Relaxed structures from a DFT study of interstitial He at the intrinsic stacking fault on (111) in ZnSe (F-43m)

They can include metastable forms and reference structures, such as a clean host or a free molecule. Learned potentials proposed many of the starting structures, and made any amorphous part.

A guest at one site (HeSe96Zn96), relaxed in r2SCAN:
193
Lattice="12.0207 -6.9402 0 0 13.8803 0 0 0 26.1967" pbc="T T T"
He 2.003 1.157 1.622
Se 10.018 -3.471 2.441
Se 8.027 -0.005 2.441
Se 12.017 0.015 2.441
Se 6.008 3.47 2.441
Se 10.005 3.461 2.441
Se 7.999 6.935 2.441
Se 4.009 6.955 2.441
Se 2.003 10.412 2.441
Se 6.021 10.401 2.441
Se 4.064 -0.033 2.465
Se 2.003 3.537 2.465
Se 11.963 6.907 2.465
Zn 12.019 -4.626 3.263
Zn 2.003 -1.157 3.263
Zn 6.051 -1.18 3.278
Zn 10.027 -1.158 3.262
Zn 4.007 2.314 3.263
Zn 8.006 2.305 3.262
Zn 12.016 2.324 3.262
Zn 2.003 5.832 3.278
Zn 5.999 5.782 3.262
Zn 9.975 5.76 3.278
Zn 8.02 9.245 3.262
Zn 4.01 9.264 3.262
Se 8.015 -4.629 5.715
Se 2.003 -1.156 5.717
Se 6.019 -1.162 5.727
Se 10.019 -1.157 5.715
Se 0 2.313 5.717
Se 4.006 2.313 5.717
Se 8.011 2.311 5.715
Se 12.019 2.316 5.715
Se 2.003 5.794 5.727
Se 6.007 5.783 5.715
Se 10.007 5.778 5.727
Se 4.007 9.257 5.715
Zn 4.008 -2.312 6.534
Zn 8.021 -2.318 6.54
Zn 2.003 1.157 6.534
Zn 6.009 1.155 6.534
Zn 10.017 1.157 6.531
Zn 0.001 4.628 6.534
Zn 4.005 4.628 6.534
Zn 8.005 4.622 6.54
Zn 12.019 4.628 6.534
Zn 2.003 8.106 6.54
Zn 6.01 8.097 6.531
Zn 10.017 8.095 6.534
Se 10.017 -5.784 8.987
Se 4.007 -2.313 8.987
Se 8.016 -2.315 8.991
Se 2.003 1.157 8.987
Se 6.01 1.156 8.987
Se 10.017 1.157 8.985
Se 0 4.627 8.987
Se 4.006 4.627 8.987
Se 8.01 4.625 8.991
Se 2.003 8.1 8.991
Se 6.01 8.097 8.985
Se -0.001 11.567 8.987
Zn 6.01 -3.47 9.809
Zn 10.019 -3.471 9.812
Zn -0.001 0 9.809
Zn 4.006 0 9.809
Zn 8.014 0 9.809
Zn 2.003 3.47 9.809
Zn 6.007 3.469 9.812
Zn 10.016 3.47 9.809
Zn -0.001 6.941 9.809
Zn 4.007 6.941 9.809
Zn 8.013 6.941 9.809
Zn 2.003 10.413 9.812
Se 6.01 -3.47 12.267
Se 10.017 -3.47 12.269
Se -0.001 0 12.268
Se 4.006 0 12.268
Se 8.013 0 12.267
Se 2.003 3.47 12.268
Se 6.009 3.47 12.269
Se 10.017 3.47 12.267
Se -0.001 6.94 12.267
Se 4.007 6.94 12.267
Se 8.013 6.941 12.267
Se 2.003 10.411 12.269
Zn 10.016 -5.784 13.092
Zn 4.007 -2.313 13.092
Zn 8.012 -2.313 13.091
Zn 2.003 1.157 13.092
Zn 6.01 1.156 13.092
Zn 10.016 1.157 13.093
Zn 0 4.627 13.092
Zn 4.006 4.627 13.092
Zn 8.014 4.627 13.091
Zn 12.019 4.627 13.092
Zn 2.003 8.096 13.091
Zn 6.01 8.097 13.093
Se 10.016 -5.783 15.549
Se 4.006 -2.314 15.549
Se 8.011 -2.312 15.549
Se 2.003 1.157 15.549
Se 6.01 1.157 15.549
Se -0.001 4.627 15.549
Se 4.007 4.627 15.549
Se 8.015 4.628 15.549
Se 2.003 8.095 15.549
Se -0.001 11.567 15.549
Se 10.017 1.157 15.551
Se 6.01 8.097 15.551
Zn 6.009 -3.47 16.369
Zn 10.015 -3.469 16.365
Zn -0.001 0 16.367
Zn 4.007 0 16.367
Zn 8.013 0 16.369
Zn 2.003 3.471 16.367
Zn 6.012 3.471 16.365
Zn 10.017 3.47 16.369
Zn -0.001 6.94 16.369
Zn 4.006 6.94 16.369
Zn 8.013 6.941 16.369
Zn 2.003 10.408 16.365
Se 6.009 -3.47 18.822
Se 10.012 -3.468 18.817
Se -0.001 0 18.819
Se 4.007 0 18.819
Se 8.012 0.001 18.822
Se 2.003 3.471 18.819
Se 6.014 3.473 18.817
Se 10.017 3.47 18.822
Se -0.001 6.939 18.822
Se 4.006 6.939 18.822
Se 8.014 6.941 18.822
Se 2.003 10.406 18.817
Zn 8.012 -4.626 19.639
Zn 12.016 -4.624 19.628
Zn 6.009 -1.156 19.639
Zn 10.016 -1.156 19.639
Zn 4.011 2.316 19.628
Zn 8.014 2.314 19.639
Zn 2.003 5.783 19.639
Zn 6.011 5.784 19.639
Zn 10.017 5.784 19.639
Zn -0.001 9.253 19.639
Zn 4.006 9.253 19.639
Zn 2.003 12.719 19.628
Se 8.012 -4.626 22.093
Se 12.013 -4.622 22.079
Se 6.009 -1.156 22.093
Se 10.016 -1.156 22.093
Se 4.014 2.318 22.079
Se 8.014 2.314 22.093
Se 2.003 5.783 22.093
Se 6.01 5.784 22.093
Se 10.017 5.784 22.093
Se -0.001 9.253 22.093
Se 4.006 9.253 22.093
Se 2.003 12.715 22.079
Zn 10.016 -5.783 22.91
Zn 4.006 -2.314 22.91
Zn 8.013 -2.313 22.911
Zn 2.003 1.157 22.858
Zn 6.01 1.157 22.91
Zn 10.017 1.157 22.911
Zn -0.001 4.627 22.91
Zn 4.007 4.627 22.91
Zn 8.014 4.627 22.911
Zn 2.003 8.097 22.911
Zn 6.01 8.097 22.911
Zn 0 11.567 22.91
Se 2.003 1.157 25.294
Se 10.015 -5.782 25.364
Se 8.013 -2.313 25.365
Se 12.018 -2.312 25.364
Se 6.012 1.158 25.364
Se 10.017 1.157 25.364
Se 4.008 4.628 25.364
Se 8.013 4.627 25.365
Se 2.003 8.097 25.365
Se 6.01 8.097 25.364
Se -0.001 11.565 25.364
Se 4.006 11.565 25.364
Zn 6.011 -3.47 26.183
Zn 10.016 -3.47 26.184
Zn 4.009 -0.001 26.181
Zn 8.014 -0.001 26.183
Zn 2.003 3.473 26.181
Zn 6.01 3.471 26.184
Zn 10.015 3.47 26.183
Zn 0 6.942 26.183
Zn 4.006 6.942 26.183
Zn 8.012 6.94 26.183
Zn 12.017 6.939 26.181
Zn 2.003 10.41 26.184

A guest at one site (HeSe96Zn96), relaxed in r2SCAN:
193
Lattice="12.0207 -6.9402 0 0 13.8803 0 0 0 26.1967" pbc="T T T"
He 4.006 2.313 0.806
Se 10.014 -3.469 2.443
Se 0.002 0.001 2.441
Se 4.007 -0.011 2.448
Se 8.011 0.001 2.441
Se 12.018 0.002 2.442
Se 1.994 3.475 2.449
Se 6.019 3.475 2.449
Se 10.019 3.471 2.442
Se 4.006 6.938 2.441
Se 8.016 6.942 2.442
Se 2.003 10.408 2.442
Se 6.011 10.407 2.443
Zn 8.014 -4.627 3.261
Zn 12.018 -4.625 3.262
Zn 6.009 -1.159 3.262
Zn 10.014 -1.155 3.259
Zn 4.006 2.313 3.315
Zn 8.015 2.316 3.262
Zn 2 5.784 3.262
Zn 6.013 5.784 3.261
Zn 10.02 5.785 3.259
Zn 4.007 9.25 3.259
Zn 0 9.253 3.261
Zn 2.005 12.721 3.262
Se 8.014 -4.627 5.715
Se 12.019 -4.628 5.716
Se 6.012 -1.158 5.716
Se 10.017 -1.157 5.714
Se 4.007 2.313 5.748
Se 8.016 2.312 5.716
Se 2.003 5.786 5.716
Se 6.011 5.786 5.716
Se 10.017 5.783 5.714
Se 0 9.253 5.715
Se 4.007 9.254 5.714
Se 2.001 12.722 5.716
Zn 4.007 -2.313 6.532
Zn 8.015 -2.314 6.533
Zn 1.994 1.151 6.54
Zn 6.019 1.151 6.54
Zn 10.018 1.155 6.533
Zn 0 4.627 6.532
Zn 4.007 4.637 6.539
Zn 8.014 4.627 6.532
Zn 12.019 4.626 6.533
Zn 2.004 8.099 6.533
Zn 6.01 8.099 6.533
Zn 10.016 8.096 6.533
Se 10.016 -5.784 8.986
Se 4.007 -2.314 8.986
Se 8.014 -2.314 8.986
Se 2.001 1.155 8.991
Se 6.012 1.155 8.991
Se 10.018 1.156 8.986
Se 0 4.627 8.985
Se 4.007 4.629 8.991
Se 8.014 4.627 8.985
Se 2.003 8.098 8.986
Se 6.01 8.098 8.986
Se -0.001 11.566 8.986
Zn 6.01 -3.47 9.809
Zn 10.018 -3.471 9.808
Zn 4.007 -0.001 9.809
Zn 8.016 -0.002 9.811
Zn 2.002 3.471 9.809
Zn 6.011 3.471 9.809
Zn 10.017 3.469 9.808
Zn 0 6.94 9.808
Zn 4.007 6.943 9.81
Zn 8.013 6.94 9.808
Zn 12.018 6.939 9.811
Zn 2.003 10.411 9.809
Se 6.01 -3.47 12.267
Se 10.017 -3.47 12.267
Se -0.001 0 12.269
Se 4.007 0 12.268
Se 8.014 -0.001 12.269
Se 2.003 3.47 12.268
Se 6.01 3.47 12.267
Se 10.017 3.47 12.267
Se 0 6.94 12.267
Se 4.007 6.941 12.268
Se 8.013 6.94 12.267
Se 2.003 10.411 12.267
Zn 10.016 -5.784 13.092
Zn 4.007 -2.313 13.092
Zn 8.014 -2.314 13.092
Zn 2.003 1.157 13.091
Zn 6.01 1.156 13.091
Zn 10.018 1.157 13.092
Zn 0 4.627 13.092
Zn 4.007 4.627 13.091
Zn 8.014 4.627 13.092
Zn 2.003 8.097 13.092
Zn 6.01 8.097 13.092
Zn -0.001 11.566 13.092
Se 10.017 -5.783 15.55
Se 8.013 -2.314 15.549
Se 2.004 1.157 15.549
Se 6.01 1.157 15.549
Se 10.017 1.157 15.549
Se 0 4.627 15.55
Se 4.007 4.626 15.549
Se 8.014 4.627 15.55
Se 2.003 8.097 15.549
Se 6.01 8.097 15.549
Se 0 11.567 15.55
Se 4.007 -2.313 15.55
Zn 6.01 -3.47 16.368
Zn 10.017 -3.47 16.368
Zn 0 0 16.367
Zn 4.007 0 16.369
Zn 8.013 0 16.367
Zn 2.003 3.47 16.368
Zn 6.01 3.47 16.368
Zn 10.017 3.47 16.368
Zn 0 6.94 16.368
Zn 4.007 6.939 16.367
Zn 8.014 6.94 16.368
Zn 2.003 10.41 16.368
Se 6.01 -3.471 18.821
Se 10.016 -3.47 18.821
Se 0.001 0.001 18.819
Se 4.007 0.001 18.821
Se 8.012 0.001 18.819
Se 2.004 3.47 18.82
Se 6.01 3.47 18.82
Se 10.018 3.471 18.82
Se -0.001 6.941 18.821
Se 4.007 6.939 18.819
Se 8.014 6.94 18.821
Se 2.003 10.409 18.821
Zn 8.014 -4.627 19.638
Zn 2.004 -1.157 19.636
Zn 6.01 -1.157 19.637
Zn 10.015 -1.156 19.635
Zn -0.001 2.314 19.637
Zn 4.007 2.314 19.641
Zn 8.014 2.314 19.636
Zn 2.003 5.783 19.636
Zn 6.011 5.783 19.636
Zn 10.019 5.785 19.636
Zn 0 9.254 19.638
Zn 4.007 9.251 19.635
Se 8.014 -4.627 22.093
Se 2.004 -1.158 22.09
Se 6.01 -1.158 22.09
Se 10.012 -1.154 22.089
Se -0.001 2.315 22.089
Se 4.006 2.314 22.094
Se 8.014 2.314 22.089
Se 2.002 5.784 22.089
Se 6.011 5.784 22.089
Se 10.022 5.786 22.089
Se 4.007 9.248 22.088
Se 0 9.254 22.092
Zn 10.018 -5.782 22.91
Zn 8.012 -2.314 22.91
Zn 12.016 -2.311 22.898
Zn 2.001 1.155 22.91
Zn 6.012 1.156 22.909
Zn 10.016 1.158 22.91
Zn 4.007 4.629 22.91
Zn 8.018 4.629 22.898
Zn 2.002 8.095 22.91
Zn 6.011 8.096 22.91
Zn 0.002 11.567 22.91
Zn 4.007 11.561 22.898
Se 10.019 -5.781 25.364
Se 8.01 -2.314 25.364
Se 11.994 -2.299 25.353
Se 1.995 1.153 25.358
Se 6.018 1.152 25.357
Se 10.014 1.16 25.364
Se 4.007 4.636 25.358
Se 8.039 4.642 25.353
Se 2.001 8.094 25.364
Se 6.012 8.094 25.364
Se 4.007 11.537 25.354
Se 0.004 11.567 25.364
Zn 10.007 -3.472 26.187
Zn 4.006 -0.051 26.164
Zn 0 0 26.183
Zn 8.013 0 26.182
Zn 12.016 0.01 26.186
Zn 1.96 3.497 26.166
Zn 6.055 3.495 26.166
Zn 10.027 3.469 26.187
Zn 4.006 6.94 26.183
Zn 8.017 6.95 26.187
Zn 1.997 10.402 26.187
Zn 6.017 10.402 26.187
